Relaxed point defects in Cu2MgSnTe4 (I-4)

Each is one defect in a periodic cell, named by the atoms that it adds and removes. Nearby atoms may have rearranged, and its site needn't be the most stable one. Unless it was free, the lattice is the bulk crystal's, which may come from another functional.

Te in place of one Mg atom (Cu12Mg5Sn6Te25, charge +1, atomic moments summing to 0.7 μB), loosely relaxed in r2SCAN:
48
Lattice="3.1044 -9.3133 -6.2146 3.1044 9.3133 -6.2146 9.3133 -3.1044 6.2146" pbc="T T T"
Cu 6.127 -3.029 -9.257
Mg 9.303 0.011 -9.308
Te 4.638 -4.487 -7.77
Te 7.782 -1.762 -7.799
Te 4.673 1.757 -7.765
Cu 3.104 -9.283 -6.208
Cu 3.129 -3.089 -6.193
Cu 9.342 -3.145 -6.235
Sn 6.243 -0.023 -6.236
Sn 6.196 -6.149 -6.134
Te 8.225 1.401 -4.763
Te 4.244 4.867 -4.788
Te 14.148 -4.615 -4.651
Te 10.726 -1.61 -4.667
Te 4.462 -7.754 -4.622
Te 7.977 -4.633 -4.601
Te 4.502 -1.539 -4.621
Te 5.866 2.703 -3.54
Cu 3.115 -6.194 -3.089
Cu 9.351 -6.194 -3.097
Mg 6.214 -3.107 -3.086
Mg 12.447 -3.102 -3.071
Cu 9.384 -0.112 -3.071
Cu 3.062 -0.03 -3.114
Cu 9.313 6.202 -3.078
Te 10.863 -11.047 -1.562
Te 7.791 -7.576 -1.596
Te 10.893 -4.837 -1.552
Te 1.504 -1.361 -1.579
Te 7.768 -1.382 -1.553
Te 10.842 1.396 -1.611
Te 7.757 4.855 -1.589
Te 4.659 -4.835 -1.547
Te 4.514 1.197 -1.379
Cu 12.37 0.024 -0.056
Sn 9.331 -9.297 0.012
Cu 6.294 -6.16 -0.034
Sn 9.35 -3.095 0.009
Sn 3.121 -3.039 -0.022
Sn 9.305 3.135 -0.012
Cu 6.264 -0.026 0.064
Te 11.071 -7.752 1.587
Te 7.604 -4.626 1.579
Te 4.846 -1.538 1.611
Te 11.071 -1.527 1.577
Te 7.605 1.568 1.585
Mg 9.316 -6.212 3.083
Mg 9.313 -0.013 3.106

Cu in place of one Te atom (Cu13Mg6Sn6Te23, charge +1), relaxed in r2SCAN:
48
Lattice="3.1044 -9.3133 -6.2146 3.1044 9.3133 -6.2146 9.3133 -3.1044 6.2146" pbc="T T T"
Cu 6.271 -3.118 -9.368
Cu 6.077 3.264 -9.198
Mg 9.571 -0.266 -9.058
Te 4.715 -4.439 -7.827
Te 4.674 1.69 -7.823
Te 7.74 -1.768 -7.749
Cu 3.168 -3.012 -6.333
Cu 9.26 -3.206 -6.186
Sn 6.236 0.024 -6.169
Sn 12.284 -0.021 -6.181
Cu 3.134 3.099 -6.236
Cu 9.315 3.114 -6.195
Sn 6.242 6.186 -6.183
Sn 5.76 -6.426 -6.028
Cu 3.239 -6.981 -5.559
Te 7.763 -4.782 -4.718
Te 4.461 -1.534 -4.653
Te 14.216 -4.619 -4.612
Te 10.595 -1.615 -4.603
Te 7.937 1.611 -4.599
Te 4.504 4.626 -4.65
Cu 9.293 -6.158 -3.199
Mg 6.252 -3.083 -3.171
Mg 12.402 -3.134 -3.119
Cu 9.304 0.028 -3.105
Cu 3.182 0.072 -3.105
Mg 6.184 3.124 -2.996
Te 7.768 -7.52 -1.606
Te 4.716 -4.806 -1.589
Te 10.809 -4.817 -1.601
Te 1.647 -1.346 -1.577
Te 7.728 -1.327 -1.59
Te 10.919 1.374 -1.612
Te 7.823 4.891 -1.562
Te 10.97 -10.919 -1.509
Te 4.544 1.484 -1.478
Cu 6.183 0.084 -0.062
Cu 12.335 6.066 -0.147
Sn 9.314 -3.037 -0.017
Sn 9.385 3.136 -0.026
Te 11.174 -7.842 1.407
Te 4.941 -1.541 1.537
Te 7.59 1.61 1.508
Te 7.68 -4.694 1.572
Te 11.071 -1.528 1.579
Mg 9.374 0.143 3.037
Mg 9.442 -6.237 3.115
Cu 6.308 -3.125 3.097

Cu in place of one Te atom (Cu13Mg6Sn6Te23, charge -1), relaxed in r2SCAN:
48
Lattice="3.1044 -9.3133 -6.2146 3.1044 9.3133 -6.2146 9.3133 -3.1044 6.2146" pbc="T T T"
Mg 8.9 0.229 -9.504
Cu 6.282 -3.056 -9.317
Cu 6.17 3.034 -9.17
Te 4.724 -4.446 -7.828
Te 7.823 -1.702 -7.773
Te 4.609 1.663 -7.717
Cu 9.335 -3.154 -6.241
Cu 3.151 -3.135 -6.243
Sn 6.229 -0.042 -6.175
Sn 12.372 -0.022 -6.23
Cu 3.099 3.129 -6.194
Sn 5.95 -6.407 -6.072
Cu 4.099 -7.695 -4.717
Te 7.892 -4.699 -4.725
Te 14.252 -4.566 -4.619
Te 4.486 -1.597 -4.627
Te 10.659 -1.612 -4.616
Te 7.959 1.558 -4.63
Te 4.497 4.674 -4.641
Cu 9.27 -6.194 -3.16
Mg 12.402 -3.159 -3.089
Mg 6.276 -3.148 -3.14
Cu 3.187 0.035 -3.112
Cu 9.316 -0.016 -3.095
Mg 6.213 3.118 -3.081
Te 7.708 -7.618 -1.681
Te 10.943 -11.017 -1.577
Te 4.73 -4.904 -1.6
Te 10.845 -4.901 -1.555
Te 1.627 -1.343 -1.579
Te 4.676 1.425 -1.558
Te 10.9 1.388 -1.594
Te 7.815 4.866 -1.606
Te 7.729 -1.362 -1.549
Cu 6.276 -6.257 -0.007
Sn 3.185 -3.108 0.017
Sn 9.342 -3.086 -0.01
Cu 6.179 0.022 0.01
Sn 9.367 3.145 0.03
Te 11.172 -7.875 1.575
Te 7.626 -4.67 1.573
Te 11.066 -1.541 1.604
Te 4.742 -1.405 1.641
Te 7.582 1.562 1.565
Cu 6.227 -3.052 3.046
Mg 9.416 -6.234 3.096
Mg 9.356 0.087 3.105
Cu 9.31 -3.166 6.124

Cu in place of one Te atom (Cu13Mg6Sn6Te23, charge -3), loosely relaxed in r2SCAN:
48
Lattice="3.1044 -9.3133 -6.2146 3.1044 9.3133 -6.2146 9.3133 -3.1044 6.2146" pbc="T T T"
Cu 6.301 -3.05 -9.312
Cu 6.01 3.068 -9.087
Te 4.723 -4.464 -7.865
Te 7.849 -1.646 -7.821
Te 4.543 1.611 -7.67
Cu 9.455 -2.991 -6.276
Cu 3.172 -3.156 -6.234
Sn 6.244 -0.06 -6.163
Cu 3.091 3.162 -6.159
Cu 9.382 2.959 -6.14
Sn 6.045 -6.269 -6.023
Cu 3.429 -9.258 -5.886
Te 8.033 -4.557 -4.812
Cu 4.066 -7.281 -4.748
Te 4.548 4.709 -4.671
Te 14.261 -4.571 -4.6
Te 4.491 -1.612 -4.593
Te 10.782 -1.491 -4.639
Te 7.925 1.541 -4.555
Mg 5.539 -9.126 -3.657
Cu 9.166 -6.207 -3.161
Mg 6.299 -3.228 -3.162
Mg 12.369 -3.171 -3.131
Cu 3.133 0.01 -3.082
Cu 9.316 -0.043 -3.059
Mg 6.175 3.161 -3.048
Te 7.331 -7.549 -1.942
Te 4.837 -5.116 -1.709
Te 10.825 -4.947 -1.576
Te 10.877 1.395 -1.566
Te 7.851 4.859 -1.586
Te 11.153 -11.216 -1.46
Te 7.709 -1.41 -1.533
Te 1.53 -1.286 -1.518
Te 4.646 1.425 -1.528
Sn 9.275 -9.275 -0.342
Sn 3.281 -3.127 -0.152
Sn 9.332 -3.144 0
Cu 6.136 -0.027 0.045
Sn 9.341 3.118 0.125
Te 11.163 -7.901 1.55
Te 7.624 -4.749 1.577
Te 11.055 -1.548 1.575
Te 7.523 1.488 1.635
Te 4.726 -1.465 1.696
Mg 9.453 -6.256 3.128
Cu 6.321 -3.055 3.108
Mg 9.32 -0.027 3.164

Cu in place of one Te atom (Cu13Mg6Sn6Te23, charge -2, atomic moments summing to 0.7 μB), relaxed in r2SCAN:
48
Lattice="3.1044 -9.3133 -6.2146 3.1044 9.3133 -6.2146 9.3133 -3.1044 6.2146" pbc="T T T"
Cu 6.295 -3.042 -9.333
Cu 6.073 3.093 -9.036
Te 4.715 -4.44 -7.882
Te 7.844 -1.661 -7.828
Te 4.562 1.62 -7.681
Cu 3.173 -3.134 -6.256
Cu 9.382 -3.082 -6.284
Sn 6.249 -0.061 -6.174
Cu 9.403 2.997 -6.194
Cu 3.085 3.138 -6.167
Sn 5.982 -6.307 -6.076
Cu 3.359 -9.255 -6.032
Te 7.948 -4.618 -4.781
Cu 4.012 -7.32 -4.746
Te 4.523 4.68 -4.65
Te 14.269 -4.565 -4.635
Te 4.491 -1.602 -4.615
Te 10.7 -1.588 -4.626
Te 7.951 1.541 -4.598
Mg 5.579 -9.07 -3.566
Cu 9.19 -6.206 -3.171
Mg 6.28 -3.181 -3.148
Mg 12.388 -3.19 -3.12
Cu 3.151 0.007 -3.091
Cu 9.311 -0.047 -3.078
Mg 6.198 3.119 -3.066
Te 7.497 -7.616 -1.848
Te 4.783 -4.97 -1.598
Te 10.823 -4.939 -1.575
Te 10.893 1.378 -1.591
Te 7.837 4.848 -1.603
Te 11.071 -11.137 -1.501
Te 7.711 -1.387 -1.53
Te 1.599 -1.335 -1.521
Te 4.646 1.42 -1.539
Sn 9.262 -9.314 -0.165
Sn 3.246 -3.111 -0.011
Sn 9.34 -3.123 -0.008
Cu 6.142 -0.009 0.036
Sn 9.364 3.124 0.07
Te 11.233 -7.914 1.557
Te 7.657 -4.737 1.58
Te 11.054 -1.554 1.596
Te 7.545 1.532 1.59
Te 4.741 -1.429 1.703
Mg 9.481 -6.274 3.117
Cu 6.305 -3.082 3.083
Mg 9.316 0.023 3.128

Cu in place of one Mg atom (Cu13Mg5Sn6Te24, charge -1), relaxed in r2SCAN:
48
Lattice="3.1044 -9.3133 -6.2146 3.1044 9.3133 -6.2146 9.3133 -3.1044 6.2146" pbc="T T T"
Cu 6.247 -3.155 -9.356
Mg 9.313 -0.016 -9.335
Te 4.653 -4.496 -7.795
Te 7.753 -1.739 -7.794
Te 4.657 1.734 -7.776
Sn 6.254 -6.259 -6.27
Cu 9.343 -3.148 -6.272
Cu 3.111 -3.105 -6.22
Sn 6.265 0.049 -6.172
Sn 12.412 -0.002 -6.216
Cu 3.153 3.137 -6.161
Cu 9.268 3.067 -6.152
Sn 6.16 6.168 -6.16
Te 4.489 -7.762 -4.659
Te 7.937 -4.66 -4.658
Te 10.678 -1.572 -4.658
Te 4.484 -1.547 -4.653
Te 14.165 -4.678 -4.649
Te 7.855 1.649 -4.502
Te 4.586 4.537 -4.513
Cu 3.121 -6.211 -3.099
Cu 9.303 -6.219 -3.113
Mg 6.202 -3.113 -3.112
Mg 12.44 -3.109 -3.118
Cu 3.147 0.026 -3.078
Cu 9.315 0.031 -3.134
Cu 6.211 3.087 -3.124
Mg 12.413 3.105 -3.095
Cu 9.249 6.184 -3.09
Te 4.77 1.466 -1.704
Te 7.637 4.732 -1.708
Te 10.839 -11.067 -1.585
Te 7.73 -7.579 -1.559
Te 10.863 -4.838 -1.581
Te 1.567 -1.37 -1.579
Te 7.764 -1.365 -1.592
Te 4.658 -4.835 -1.549
Te 10.879 1.37 -1.539
Cu 6.176 0.041 -0.057
Sn 9.27 3.157 -0.055
Sn 9.303 -3.103 0.01
Te 4.836 -1.541 1.537
Te 11.05 -7.759 1.58
Te 7.561 -4.665 1.585
Te 11.06 -1.556 1.584
Te 7.581 1.548 1.552
Mg 9.301 -0.01 3.097
Cu 9.314 -3.108 6.207

Cu in place of one Sn atom (Cu13Mg6Sn5Te24, charge -3), relaxed in r2SCAN:
48
Lattice="3.1044 -9.3133 -6.2146 3.1044 9.3133 -6.2146 9.3133 -3.1044 6.2146" pbc="T T T"
Cu 6.199 -0.018 -12.408
Cu 6.288 -3.087 -9.268
Cu 6.154 3.097 -9.285
Mg 9.224 -0.092 -9.235
Te 4.659 -4.473 -7.786
Te 7.644 -1.624 -7.67
Te 4.777 1.64 -7.688
Cu 9.238 -3.063 -6.275
Cu 3.183 3.056 -6.256
Sn 6.218 -6.226 -6.205
Cu 3.176 -3.005 -6.177
Cu 6.208 0.015 -6.237
Sn 12.39 0.005 -6.169
Cu 9.243 3.008 -6.182
Sn 6.201 6.169 -6.209
Te 7.825 1.411 -4.751
Te 4.609 -1.423 -4.748
Te 4.46 -7.766 -4.611
Te 14.164 -4.662 -4.579
Te 7.932 -4.639 -4.619
Te 10.671 -1.606 -4.628
Te 4.485 4.621 -4.619
Mg 6.118 -3.033 -3.184
Cu 3.133 -0.063 -3.162
Cu 9.295 0.039 -3.171
Mg 6.3 3.009 -3.198
Cu 9.327 -6.195 -3.099
Mg 12.427 3.07 -3.114
Cu 9.294 6.178 -3.115
Mg 12.497 -2.998 -3.021
Te 10.852 -11.054 -1.568
Te 7.745 -7.593 -1.597
Te 4.675 -4.838 -1.582
Te 10.884 -4.805 -1.573
Te 1.545 -1.381 -1.571
Te 7.758 -1.368 -1.607
Te 10.878 1.34 -1.569
Te 4.658 1.354 -1.605
Te 7.705 4.824 -1.574
Sn 9.291 -3.099 0.019
Cu 6.212 -0.005 -0.014
Sn 9.346 3.135 -0.022
Te 11.091 -7.718 1.532
Te 7.55 -4.725 1.566
Te 4.817 -1.541 1.574
Te 11.057 -1.538 1.589
Te 7.596 1.554 1.56
Mg 9.319 -0.004 3.118

Cu in place of one Sn atom (Cu13Mg6Sn5Te24, charge -2, atomic moments summing to 0.8 μB), relaxed in r2SCAN:
48
Lattice="3.1044 -9.3133 -6.2146 3.1044 9.3133 -6.2146 9.3133 -3.1044 6.2146" pbc="T T T"
Cu 6.202 -0.015 -12.413
Cu 6.282 -3.086 -9.267
Cu 6.164 3.094 -9.295
Mg 9.236 -0.067 -9.25
Te 4.654 -4.478 -7.788
Te 7.629 -1.611 -7.683
Te 4.793 1.629 -7.704
Cu 9.236 -3.058 -6.262
Sn 6.216 -6.219 -6.21
Cu 3.165 -3.012 -6.182
Cu 6.213 0.03 -6.197
Sn 12.403 0.01 -6.186
Cu 3.183 3.046 -6.246
Cu 9.26 3.021 -6.186
Sn 6.203 6.179 -6.21
Te 4.596 -1.431 -4.762
Te 7.853 1.422 -4.746
Te 4.466 -7.763 -4.624
Te 14.162 -4.668 -4.596
Te 7.922 -4.635 -4.621
Te 10.67 -1.584 -4.639
Te 4.489 4.619 -4.613
Mg 6.107 -3.031 -3.172
Mg 6.295 3 -3.175
Cu 9.326 -6.194 -3.106
Cu 3.14 -0.066 -3.148
Cu 9.298 0.029 -3.15
Mg 12.43 3.073 -3.122
Cu 9.292 6.181 -3.115
Mg 12.483 -3.016 -3.036
Te 10.851 -11.057 -1.571
Te 7.751 -7.586 -1.594
Te 4.67 -4.841 -1.575
Te 10.875 -4.807 -1.579
Te 1.541 -1.386 -1.572
Te 7.748 -1.371 -1.598
Te 10.886 1.336 -1.566
Te 4.652 1.353 -1.593
Te 7.703 4.836 -1.574
Sn 9.29 -3.103 0.009
Cu 6.207 -0.009 -0.007
Sn 9.334 3.126 -0.012
Te 11.089 -7.732 1.538
Te 7.555 -4.708 1.568
Te 11.065 -1.561 1.581
Te 4.815 -1.543 1.583
Te 7.59 1.55 1.562
Mg 9.322 -0.014 3.113

Mg in place of one Te atom (Cu12Mg7Sn6Te23, charge +2), relaxed in r2SCAN:
48
Lattice="3.1044 -9.3133 -6.2146 3.1044 9.3133 -6.2146 9.3133 -3.1044 6.2146" pbc="T T T"
Cu 6.235 -3.136 -9.374
Mg 9.61 -0.307 -8.996
Cu 5.894 3.432 -8.986
Te 4.739 -4.492 -7.79
Te 7.707 -1.776 -7.771
Te 4.628 1.644 -7.826
Cu 3.216 -3.046 -6.291
Cu 9.278 -3.154 -6.214
Sn 6.242 0.023 -6.169
Sn 12.259 0.018 -6.172
Sn 6.21 6.224 -6.164
Sn 6.046 -6.379 -6.057
Mg 3.323 -7.085 -5.454
Te 7.886 -4.721 -4.67
Te 4.472 4.634 -4.673
Te 14.154 -4.654 -4.611
Te 10.585 -1.582 -4.619
Te 4.49 -1.537 -4.64
Te 7.95 1.612 -4.631
Cu 9.35 -6.176 -3.165
Mg 6.26 -3.082 -3.153
Mg 12.34 -3.152 -3.14
Cu 9.294 0.042 -3.113
Cu 3.214 0.095 -3.129
Mg 6.209 3.153 -3.076
Te 10.909 -10.924 -1.561
Te 7.772 -7.502 -1.61
Te 10.854 -4.854 -1.563
Te 4.695 -4.773 -1.561
Te 1.655 -1.3 -1.599
Te 7.762 -1.343 -1.591
Te 10.896 1.381 -1.614
Te 7.796 4.898 -1.582
Te 4.66 1.456 -1.533
Cu 12.129 5.856 -0.312
Cu 6.238 0.061 -0.052
Cu 6.208 -6.192 -0.001
Sn 9.344 -3.055 -0.025
Cu 12.436 -0.002 -0.044
Sn 9.324 3.11 -0.047
Te 11.127 -7.774 1.468
Te 7.656 -4.674 1.547
Te 4.927 -1.514 1.527
Te 7.598 1.577 1.536
Te 11.097 -1.535 1.562
Mg 9.413 0.113 3.021
Cu 6.253 -3.136 3.052
Mg 9.366 -6.165 3.156

Mg in place of one Te atom (Cu12Mg7Sn6Te23, charge -2), loosely relaxed in r2SCAN:
48
Lattice="3.1044 -9.3133 -6.2146 3.1044 9.3133 -6.2146 9.3133 -3.1044 6.2146" pbc="T T T"
Cu 6.619 -0.21 -12.071
Cu 6.291 -3.127 -9.263
Cu 5.902 3.397 -8.901
Te 7.863 -1.661 -7.866
Te 4.761 -4.545 -7.773
Te 4.577 1.611 -7.761
Cu 9.458 -2.989 -6.305
Cu 3.228 -3.11 -6.246
Sn 6.3 -0.035 -6.21
Cu 9.415 2.958 -6.166
Cu 3.129 3.124 -6.201
Sn 6.128 -6.326 -5.914
Mg 3.313 -7.187 -5.009
Te 8.061 -4.533 -4.794
Te 10.794 -1.478 -4.682
Te 4.539 4.668 -4.659
Te 14.225 -4.683 -4.574
Te 4.546 -1.557 -4.63
Te 7.957 1.551 -4.576
Mg 5.481 -9.173 -3.791
Cu 9.157 -6.215 -3.16
Mg 6.334 -3.157 -3.174
Mg 12.331 -3.192 -3.178
Cu 9.333 -0.053 -3.094
Cu 3.216 0.047 -3.078
Mg 6.21 3.146 -3.04
Mg 12.506 3.096 -3.014
Te 7.195 -7.518 -2.086
Te 4.848 -4.961 -1.608
Te 10.838 -4.965 -1.585
Te 10.874 1.37 -1.56
Te 7.877 4.84 -1.566
Te 7.764 -1.403 -1.522
Te 1.66 -1.345 -1.53
Te 4.7 1.427 -1.481
Te 11.198 -11.236 -1.351
Sn 9.188 -9.194 -0.433
Sn 3.284 -3.141 -0.041
Sn 9.384 -3.143 0.001
Cu 6.196 -0.046 0.057
Sn 9.318 3.051 0.13
Te 11.127 -7.783 1.547
Te 7.656 -4.736 1.566
Te 11.105 -1.553 1.587
Te 4.761 -1.472 1.703
Te 7.538 1.458 1.697
Cu 6.323 -3.098 3.103
Mg 9.358 -0.068 3.21

Mg in place of one Te atom (Cu12Mg7Sn6Te23, charge +1, atomic moments summing to 0.7 μB), relaxed in r2SCAN:
48
Lattice="3.1044 -9.3133 -6.2146 3.1044 9.3133 -6.2146 9.3133 -3.1044 6.2146" pbc="T T T"
Cu 6.228 -3.149 -9.386
Mg 9.556 -0.25 -9.043
Cu 5.951 3.417 -8.985
Te 4.736 -4.501 -7.792
Te 7.696 -1.761 -7.796
Te 4.641 1.643 -7.845
Cu 9.271 -3.149 -6.262
Cu 3.235 -3.039 -6.283
Cu 3.144 3.115 -6.279
Sn 6.245 0.025 -6.165
Sn 12.243 0.054 -6.21
Cu 9.314 3.126 -6.161
Sn 6.017 -6.377 -6.026
Mg 3.26 -7.085 -5.421
Te 7.887 -4.692 -4.723
Te 4.495 4.646 -4.689
Te 14.144 -4.658 -4.607
Te 10.547 -1.625 -4.613
Te 4.505 -1.527 -4.629
Te 7.949 1.605 -4.606
Cu 9.315 -6.157 -3.186
Mg 6.275 -3.094 -3.158
Mg 12.31 -3.151 -3.143
Cu 9.283 0.012 -3.099
Cu 3.204 0.101 -3.124
Mg 6.19 3.146 -3.069
Te 7.658 -7.434 -1.682
Te 10.98 -10.977 -1.587
Te 10.852 -4.877 -1.561
Te 7.745 -1.354 -1.564
Te 1.653 -1.293 -1.592
Te 10.888 1.375 -1.619
Te 7.8 4.887 -1.596
Te 4.751 -4.802 -1.55
Te 4.641 1.462 -1.509
Cu 12.16 5.854 -0.284
Sn 3.145 -3.084 0.019
Sn 9.35 -3.07 -0.021
Cu 6.227 0.062 -0.035
Sn 9.315 3.103 -0.04
Te 11.185 -7.716 1.525
Te 11.119 -1.524 1.535
Te 7.68 -4.688 1.572
Te 4.929 -1.514 1.561
Te 7.593 1.575 1.557
Mg 9.42 0.084 3.026
Cu 6.265 -3.145 3.054
Mg 9.397 -6.189 3.164

Mg in place of one Cu atom (Cu11Mg7Sn6Te24, charge +1), loosely relaxed in r2SCAN:
48
Lattice="3.1044 -9.3133 -6.2146 3.1044 9.3133 -6.2146 9.3133 -3.1044 6.2146" pbc="T T T"
Cu 6.237 -3.148 -9.279
Mg 9.356 -0.032 -9.273
Cu 6.188 3.149 -9.278
Te 4.649 -4.485 -7.768
Te 7.76 -1.734 -7.785
Te 4.651 1.742 -7.793
Sn 6.276 -6.167 -6.236
Cu 3.111 -3.089 -6.217
Cu 9.313 -3.098 -6.216
Sn 6.22 0.018 -6.218
Sn 12.388 0.048 -6.181
Sn 6.219 6.161 -6.18
Te 4.493 -1.55 -4.661
Te 14.049 -4.755 -4.551
Te 7.97 -4.634 -4.621
Te 10.678 -1.555 -4.649
Te 7.957 1.555 -4.64
Te 4.452 4.636 -4.635
Te 4.578 -7.673 -4.546
Mg 12.375 3.051 -3.152
Cu 9.328 -6.201 -3.104
Mg 6.206 -3.095 -3.11
Mg 12.375 -3.08 -3.066
Cu 3.145 0.021 -3.148
Cu 9.316 -0.005 -3.113
Mg 6.208 3.089 -3.126
Cu 9.258 6.181 -3.15
Te 10.762 -10.942 -1.674
Te 1.628 -1.475 -1.68
Te 7.761 -7.552 -1.573
Te 4.672 -4.834 -1.558
Te 10.857 -4.837 -1.554
Te 7.756 -1.368 -1.585
Te 4.664 1.358 -1.581
Te 10.859 1.35 -1.571
Te 7.728 4.848 -1.592
Sn 9.251 3.075 -0.051
Cu 6.21 -6.209 0.001
Sn 9.295 -3.099 0.005
Cu 6.216 -0.005 -0.016
Cu 12.415 -0.011 -0.001
Te 4.829 -1.543 1.55
Te 11.07 -7.754 1.571
Te 7.566 -4.663 1.577
Te 11.049 -1.557 1.571
Te 7.555 1.548 1.563
Mg 9.343 0.038 3.057
Mg 9.306 -3.101 6.204

Sn in place of one Te atom (Cu12Mg6Sn7Te23, charge -2), loosely relaxed in r2SCAN:
48
Lattice="3.1044 -9.3133 -6.2146 3.1044 9.3133 -6.2146 9.3133 -3.1044 6.2146" pbc="T T T"
Cu 5.97 3.119 -9.385
Cu 6.275 -3.091 -9.312
Te 4.735 -4.486 -7.797
Te 7.813 -1.748 -7.757
Te 4.58 1.717 -7.737
Cu 3.169 -3.11 -6.257
Cu 9.382 -3.111 -6.221
Cu 15.471 -3.108 -6.213
Sn 6.234 -0.003 -6.22
Cu 3.086 3.163 -6.162
Sn 6.067 -6.35 -6.04
Te 7.984 -4.675 -4.724
Te 10.723 -1.521 -4.654
Te 4.542 4.705 -4.666
Te 14.182 -4.649 -4.618
Te 4.507 -1.568 -4.638
Te 7.945 1.577 -4.629
Sn 4.293 -7.826 -4.457
Mg 6.191 -9.355 -3.21
Mg 6.239 -3.216 -3.164
Cu 9.276 -6.223 -3.116
Mg 12.409 -3.11 -3.122
Cu 3.138 0.003 -3.104
Cu 9.31 -0.002 -3.106
Mg 6.188 3.124 -3.092
Te 4.611 -5.014 -1.766
Te 7.651 -7.591 -1.656
Te 10.87 -4.869 -1.596
Te 7.735 -1.409 -1.603
Te 1.534 -1.301 -1.551
Te 4.667 1.41 -1.556
Te 10.863 1.392 -1.565
Te 7.81 4.836 -1.577
Te 10.915 -11.004 -1.548
Cu 6.158 -6.218 -0.059
Sn 3.258 -3.076 -0.075
Sn 9.31 -9.213 -0.048
Sn 9.326 -3.112 -0.015
Cu 6.21 -0.006 -0.025
Sn 9.312 3.1 0.062
Te 7.543 -4.674 1.507
Te 10.987 -7.617 1.576
Te 11.052 -1.55 1.583
Te 7.574 1.512 1.587
Te 4.948 -1.533 1.652
Mg 9.274 -6.114 3.145
Cu 6.29 -3.113 3.146
Mg 9.365 0.029 3.136

Sn in place of one Te atom (Cu12Mg6Sn7Te23, charge -1, atomic moments summing to 0.6 μB), relaxed in r2SCAN:
48
Lattice="3.1044 -9.3133 -6.2146 3.1044 9.3133 -6.2146 9.3133 -3.1044 6.2146" pbc="T T T"
Cu 6.244 -3.092 -9.345
Mg 9.292 -0.016 -9.317
Cu 6.074 3.126 -9.238
Te 4.714 -4.477 -7.813
Te 7.77 -1.746 -7.768
Te 4.582 1.687 -7.75
Cu 3.162 -3.105 -6.25
Cu 9.371 -3.096 -6.22
Sn 6.222 -0.005 -6.197
Sn 6.081 -6.311 -6.102
Te 7.964 -4.662 -4.72
Te 14.169 -4.651 -4.664
Te 10.712 -1.523 -4.655
Te 4.511 4.685 -4.668
Te 4.492 -1.566 -4.628
Te 7.942 1.577 -4.627
Sn 4.249 -7.82 -4.543
Mg 6.247 -3.176 -3.153
Cu 9.286 -6.205 -3.135
Mg 12.398 -3.139 -3.142
Cu 3.138 0.017 -3.098
Cu 9.304 0.001 -3.111
Mg 6.189 3.125 -3.093
Te 10.901 -11.028 -1.589
Te 7.706 -7.565 -1.618
Te 4.654 -4.903 -1.63
Te 10.865 -4.868 -1.583
Te 7.737 -1.391 -1.593
Te 1.549 -1.333 -1.583
Te 4.662 1.413 -1.559
Te 10.861 1.381 -1.581
Te 7.792 4.845 -1.588
Sn 9.324 -9.263 -0.042
Cu 6.2 -6.209 -0.013
Sn 3.174 -3.069 -0.028
Sn 9.33 -3.098 -0.021
Cu 6.196 -0.005 -0.021
Cu 12.395 0.038 0.026
Sn 9.301 3.095 0.031
Te 7.594 -4.676 1.542
Te 11.086 -7.731 1.569
Te 4.886 -1.53 1.626
Te 11.054 -1.55 1.581
Te 7.563 1.523 1.573
Mg 9.331 -6.191 3.121
Cu 6.265 -3.113 3.104
Mg 9.351 0.035 3.11
Cu 9.289 -3.108 6.182

Sn in place of one Cu atom (Cu11Mg6Sn7Te24, charge +3), loosely relaxed in r2SCAN:
48
Lattice="3.1044 -9.3133 -6.2146 3.1044 9.3133 -6.2146 9.3133 -3.1044 6.2146" pbc="T T T"
Sn 6.207 0.016 -12.413
Cu 6.242 -3.136 -9.278
Cu 6.188 3.152 -9.277
Mg 9.36 -0.072 -9.221
Te 4.622 -4.442 -7.78
Te 7.731 -1.736 -7.755
Te 4.663 1.757 -7.787
Sn 6.339 -6.106 -6.323
Cu 9.296 -3.102 -6.214
Sn 6.206 0.034 -6.191
Cu 3.107 3.082 -6.211
Cu 9.314 3.091 -6.219
Sn 12.329 0.087 -6.12
Sn 6.256 6.097 -6.113
Te 4.479 -1.559 -4.652
Te 7.978 -4.643 -4.609
Te 10.652 -1.572 -4.645
Te 7.972 1.553 -4.639
Te 4.431 4.62 -4.62
Te 4.631 -7.603 -4.535
Te 14.019 -4.797 -4.534
Mg 12.325 3.035 -3.192
Cu 9.251 6.167 -3.158
Cu 9.337 -6.199 -3.11
Mg 6.215 -3.079 -3.112
Cu 3.139 0.01 -3.14
Cu 9.321 -0.007 -3.115
Mg 6.217 3.073 -3.138
Mg 12.353 -3.03 -3.025
Te 10.735 -10.934 -1.7
Te 1.658 -1.498 -1.679
Te 7.767 -7.538 -1.588
Te 4.688 -4.841 -1.568
Te 10.855 -4.835 -1.567
Te 7.762 -1.36 -1.589
Te 4.678 1.333 -1.586
Te 10.88 1.323 -1.578
Te 7.712 4.854 -1.589
Sn 9.214 3.013 -0.121
Cu 12.406 -6.165 -0.001
Sn 9.295 -3.093 -0.008
Cu 6.229 -0.014 -0.02
Te 11.087 -7.74 1.567
Te 7.556 -4.654 1.554
Te 11.065 -1.577 1.563
Te 4.838 -1.528 1.563
Te 7.547 1.54 1.574
Mg 9.398 0.053 3.007
